Relaxed point defects in SnSbIr2 (Pmmn)

Each is one defect in a periodic cell, named by the atoms that it adds and removes. Nearby atoms may have rearranged, and its site needn't be the most stable one. Unless it was free, the lattice is the bulk crystal's, which may come from another functional.

One interstitial H atom (HIr8Sb4Sn4), relaxed in r2SCAN with the lattice free:
17
Lattice="-4.0683 -5.7706 0.0089 -3.9949 5.7162 -0.0003 -4.0228 -0.0205 -6.6304" pbc="T T T"
Sb -9.04 1.663 -5.986
Sb -5.019 1.653 -6.009
Ir -11.038 -0.029 -5.245
Ir -7.038 -0.009 -5.217
Ir -7.012 2.872 -4.751
Ir -7.092 -2.898 -4.729
Sn -9.059 -1.205 -3.858
Sn -4.987 -1.094 -3.89
H -6.061 -2.899 -3.284
Sn -7.053 1.117 -2.713
Sn -3.061 1.061 -2.69
Ir -5.026 -2.906 -1.842
Ir -5.032 2.81 -1.828
Ir -1.011 -0.025 -1.363
Ir -5.074 -0.059 -1.326
Sb -7.072 -1.75 -0.584
Sb -3.03 -1.686 -0.571
